Relaxed structures: Pbam Pb3O4(110) on R-3m Ba2NF(0001)

2 cells of Pb3O4(110) on 6 of Ba2NF(0001), with [001] along [1-100]; the film is strained by +0.1% and −0.6% in the plane and +0.4% along its normal. The learned potential PET-MAD placed the film on the substrate, for up to three pairs of terminations. DFT then relaxed up to 6 Å on each side of the interface, with the rest of the substrate held and the rest of the film rigid, and the same atoms of each slab alone.

The interface (48 Ba, 24 F, 24 N, 64 O and 48 Pb atoms), relaxed in r2SCAN+rVV10:
208
Lattice="-5.9652 -3.444 0 5.9652 -10.332 0 0 0 61.44" pbc="T T F"
F 3.957 -11.487 6.828
F 1.969 -8.043 6.828
F -0.02 -4.599 6.828
Ba 3.915 -9.222 8.09
Ba 1.927 -5.778 8.09
Ba -0.062 -2.334 8.09
Ba 0.038 -9.168 8.183
Ba -1.95 -5.724 8.183
Ba -3.938 -2.28 8.183
N 1.975 -10.335 9.574
N -0.014 -6.891 9.574
N -2.002 -3.446 9.574
N 5.955 -10.326 9.806
N 3.967 -6.882 9.806
N 1.979 -3.438 9.806
Ba 4.005 -11.459 11.148
Ba 2.016 -8.015 11.148
Ba 0.028 -4.571 11.148
Ba -0.024 -11.489 11.19
Ba -2.013 -8.046 11.19
Ba -4.001 -4.602 11.19
F 0 -9.184 13.05
F 3.977 -9.184 13.05
F -1.988 -5.74 13.05
F 1.988 -5.74 13.05
F -3.977 -2.296 13.05
F 0 -2.296 13.05
Ba 1.988 -10.332 14.833
Ba 0 -6.888 14.833
Ba 3.977 -6.888 14.833
Ba -1.988 -3.444 14.833
Ba 1.988 -3.444 14.833
Ba 0 0 14.833
N 0 -11.48 16.335
N -1.988 -8.036 16.335
N 1.988 -8.036 16.335
N -3.977 -4.592 16.335
N 0 -4.592 16.335
N -1.988 -1.148 16.335
Ba 0 -9.184 17.837
Ba 3.977 -9.184 17.837
Ba -1.988 -5.74 17.837
Ba 1.988 -5.74 17.837
Ba -3.977 -2.296 17.837
Ba 0 -2.296 17.837
F 1.988 -10.332 19.62
F 0 -6.888 19.62
F 3.977 -6.888 19.62
F -1.988 -3.444 19.62
F 1.988 -3.444 19.62
F 0 0 19.62
Ba 0 -11.48 21.402
Ba -1.988 -8.036 21.402
Ba 1.988 -8.036 21.402
Ba -3.977 -4.592 21.402
Ba 0 -4.592 21.402
Ba -1.988 -1.148 21.402
N 0 -9.184 22.905
N 3.977 -9.184 22.905
N -1.988 -5.74 22.905
N 1.988 -5.74 22.905
N -3.977 -2.296 22.905
N 0 -2.296 22.905
Ba 1.988 -10.332 24.407
Ba 0 -6.888 24.407
Ba 3.977 -6.888 24.407
Ba -1.988 -3.444 24.407
Ba 1.988 -3.444 24.407
Ba 0 0 24.407
F 0 -11.48 26.189
F -1.988 -8.036 26.189
F 1.988 -8.036 26.189
F -3.977 -4.592 26.189
F 0 -4.592 26.189
F -1.988 -1.148 26.189
Ba 0.008 -2.341 27.942
Ba 1.95 -12.595 27.963
Ba -1.968 -5.732 27.964
Ba 0.039 -9.134 28.072
Ba 4.006 -9.072 28.053
Ba 1.952 -5.758 28.198
N -2.002 -3.475 29.326
N 2.01 -10.239 29.376
N -0.072 -6.862 29.442
N -5.91 -3.485 29.452
N 1.955 -3.43 29.591
N -1.897 -10.333 29.787
Ba 3.993 -11.445 30.776
Ba -4.021 -4.636 30.931
Ba -1.979 -7.962 31.019
Ba 0 -11.359 31.232
Ba -0.085 -4.506 31.177
Ba 2.179 -8.089 31.284
F 1.899 -5.672 32.219
F -0.168 -2.158 32.332
F 4.223 -9.447 32.365
O -0.136 -9.523 33.811
O 2.644 -7.599 34.034
Pb -5.426 -3.75 34.123
Pb -2.455 -2.119 34.145
Pb -2.573 -8.925 34.391
Pb 0.384 -7.265 34.355
O -4.108 -5.881 34.415
O -1.222 -4.218 34.378
O -0.513 -12.409 35.425
O 2.513 -10.665 35.418
O -0.744 -1.552 35.476
Pb 0.318 -10.376 35.74
Pb 0.38 -3.443 35.711
O -3.696 -3.257 35.695
Pb 3.279 -8.619 35.794
Pb -2.622 -5.143 35.837
O 1.46 -5.33 36.02
O -1.535 -7.005 36.212
O -1.826 -10.04 36.273
O 1.066 -8.327 36.251
O -4.093 -6.134 37.242
O -1.031 -4.36 37.221
Pb 0.072 -13.383 37.606
Pb 3.074 -11.661 37.597
O 0.819 -11.206 37.702
O 3.762 -9.422 37.74
Pb -2.909 -8.107 37.743
Pb 0.116 -6.377 37.719
O -2.108 -6.092 39.529
O 0.875 -4.37 39.529
Pb -1.379 -10.81 39.648
Pb 1.603 -9.088 39.648
Pb -4.382 -5.59 39.734
Pb -1.399 -3.868 39.734
O -0.171 -12.893 40.03
O 2.812 -11.171 40.03
O -2.424 -8.995 41.047
O 0.558 -7.274 41.047
O 0.302 -10.265 41.195
O 3.285 -8.543 41.195
Pb 1.37 -12.121 41.45
Pb 4.353 -10.399 41.45
Pb -1.611 -6.956 41.45
Pb 1.372 -5.234 41.45
O -3.526 -3.646 41.705
O -0.543 -1.924 41.705
O -3.779 -6.638 41.853
O -0.796 -4.916 41.853
O -0.07 -13.07 42.87
O 2.912 -11.348 42.87
Pb -1.823 -10.041 43.172
Pb 1.159 -8.319 43.172
Pb -4.83 -4.817 43.252
Pb -1.847 -3.095 43.252
O -1.114 -7.816 43.372
O 1.868 -6.094 43.372
O -4.027 -2.767 45.158
O -1.045 -1.045 45.158
Pb -3.299 -7.485 45.277
Pb -0.316 -5.763 45.277
Pb -0.336 -12.597 45.363
Pb 2.646 -10.875 45.363
O -2.09 -9.568 45.658
O 0.892 -7.846 45.658
O -4.344 -5.671 46.676
O -1.361 -3.949 46.676
O -1.617 -6.94 46.823
O 1.365 -5.218 46.823
Pb -0.55 -8.796 47.078
Pb 2.433 -7.075 47.078
Pb -3.53 -3.631 47.079
Pb -0.548 -1.909 47.079
O 0.52 -10.653 47.333
O 3.502 -8.931 47.333
O -5.699 -3.313 47.481
O -2.716 -1.591 47.481
O -1.99 -9.745 48.499
O 0.993 -8.023 48.499
Pb -3.743 -6.716 48.8
Pb -0.76 -4.994 48.8
Pb -0.784 -11.824 48.881
Pb 2.198 -10.102 48.881
O -3.034 -4.491 49.001
O -0.051 -2.769 49.001
O 0.015 -9.776 50.807
O 2.998 -8.054 50.807
Pb -5.222 -4.164 50.904
Pb -2.239 -2.442 50.904
Pb -2.263 -9.275 50.954
Pb 0.72 -7.553 50.954
O -4.02 -6.24 51.28
O -1.038 -4.518 51.28
O -0.303 -12.668 52.318
O 2.679 -10.946 52.318
O -3.558 -3.601 52.46
O -0.576 -1.879 52.46
Pb 0.497 -10.608 52.742
Pb 3.479 -8.886 52.742
Pb -2.476 -5.465 52.731
Pb 0.506 -3.743 52.731
O -1.371 -7.371 52.982
O 1.611 -5.649 52.982
O -1.682 -10.277 53.104
O 1.301 -8.555 53.104
O -3.88 -6.474 54.072
O -0.898 -4.752 54.072
Pb -2.69 -8.531 54.44
Pb 0.293 -6.809 54.44
Pb -5.687 -3.337 54.36
Pb -2.705 -1.615 54.36
O 1.028 -11.529 54.57
O 4.01 -9.807 54.57

The strained slab of Pbam Pb3O4(110) alone (64 O and 48 Pb atoms), relaxed in r2SCAN+rVV10:
112
Lattice="-5.9652 -3.444 0 5.9652 -10.332 0 0 0 34.56" pbc="T T F"
O -0.206 -9.374 6.982
O 2.777 -7.653 6.982
Pb -5.429 -3.767 7.108
Pb -2.446 -2.045 7.108
Pb -2.436 -8.956 7.208
Pb 0.546 -7.234 7.208
O -4.248 -5.81 7.476
O -1.265 -4.089 7.475
O -0.482 -12.339 8.447
O 2.501 -10.617 8.447
O -3.768 -3.199 8.566
O -0.785 -1.477 8.566
Pb 0.323 -10.29 8.81
Pb 3.306 -8.568 8.81
Pb -2.669 -5.101 8.818
Pb 0.314 -3.38 8.817
O -1.594 -6.965 9.094
O 1.389 -5.243 9.094
O -1.861 -9.951 9.233
O 1.122 -8.229 9.233
O -4.111 -6.048 10.27
O -1.127 -4.327 10.27
Pb 0.096 -13.338 10.579
Pb 3.079 -11.617 10.579
O 0.806 -11.123 10.742
O 3.788 -9.401 10.741
Pb -2.923 -8.107 10.653
Pb 0.06 -6.385 10.653
O -2.113 -6.068 12.544
O 0.869 -4.346 12.544
Pb -1.385 -10.786 12.663
Pb 1.598 -9.064 12.663
Pb -4.388 -5.565 12.749
Pb -1.405 -3.844 12.749
O -0.177 -12.869 13.044
O 2.806 -11.147 13.044
O -2.43 -8.971 14.062
O 0.552 -7.249 14.062
O 0.297 -10.241 14.21
O 3.279 -8.519 14.21
Pb 1.364 -12.097 14.465
Pb 4.347 -10.375 14.465
Pb -1.616 -6.932 14.465
Pb 1.366 -5.21 14.465
O -3.532 -3.621 14.72
O -0.549 -1.899 14.72
O -3.785 -6.614 14.867
O -0.802 -4.891 14.867
O -0.076 -13.046 15.885
O 2.907 -11.324 15.885
Pb -1.829 -10.017 16.187
Pb 1.153 -8.295 16.187
Pb -4.835 -4.793 16.267
Pb -1.853 -3.071 16.267
O -1.12 -7.792 16.387
O 1.863 -6.07 16.387
O -4.033 -2.743 18.173
O -1.05 -1.021 18.173
Pb -3.305 -7.461 18.292
Pb -0.322 -5.739 18.292
Pb -0.342 -12.572 18.378
Pb 2.641 -10.851 18.378
O -2.096 -9.544 18.673
O 0.886 -7.822 18.673
O -4.35 -5.646 19.69
O -1.367 -3.925 19.69
O -1.623 -6.916 19.838
O 1.36 -5.194 19.838
Pb -0.555 -8.772 20.093
Pb 2.427 -7.05 20.093
Pb -3.536 -3.607 20.094
Pb -0.553 -1.885 20.094
O 0.514 -10.629 20.348
O 3.497 -8.906 20.348
O 0.261 -13.621 20.496
O 3.243 -11.899 20.496
O -1.996 -9.721 21.514
O 0.987 -7.999 21.514
Pb -3.749 -6.692 21.815
Pb -0.766 -4.97 21.815
Pb -0.79 -11.8 21.896
Pb 2.193 -10.078 21.896
O -3.04 -4.467 22.015
O -0.057 -2.745 22.015
O 0.009 -9.752 23.822
O 2.992 -8.03 23.822
Pb -5.228 -4.14 23.919
Pb -2.245 -2.418 23.919
Pb -2.268 -9.251 23.969
Pb 0.714 -7.529 23.969
O -4.026 -6.216 24.295
O -1.043 -4.494 24.295
O -0.309 -12.644 25.332
O 2.674 -10.922 25.332
O -3.564 -3.576 25.475
O -0.582 -1.854 25.475
Pb -2.482 -5.441 25.745
Pb 0.501 -3.719 25.745
Pb 0.491 -10.583 25.757
Pb 3.474 -8.861 25.757
O -1.377 -7.347 25.997
O 1.606 -5.625 25.997
O -1.688 -10.253 26.119
O 1.295 -8.531 26.119
O -3.886 -6.45 27.087
O -0.903 -4.728 27.087
Pb -5.693 -3.313 27.375
Pb -2.71 -1.591 27.375
Pb -2.695 -8.507 27.454
Pb 0.287 -6.785 27.454
O 1.022 -11.505 27.584
O 4.005 -9.783 27.584
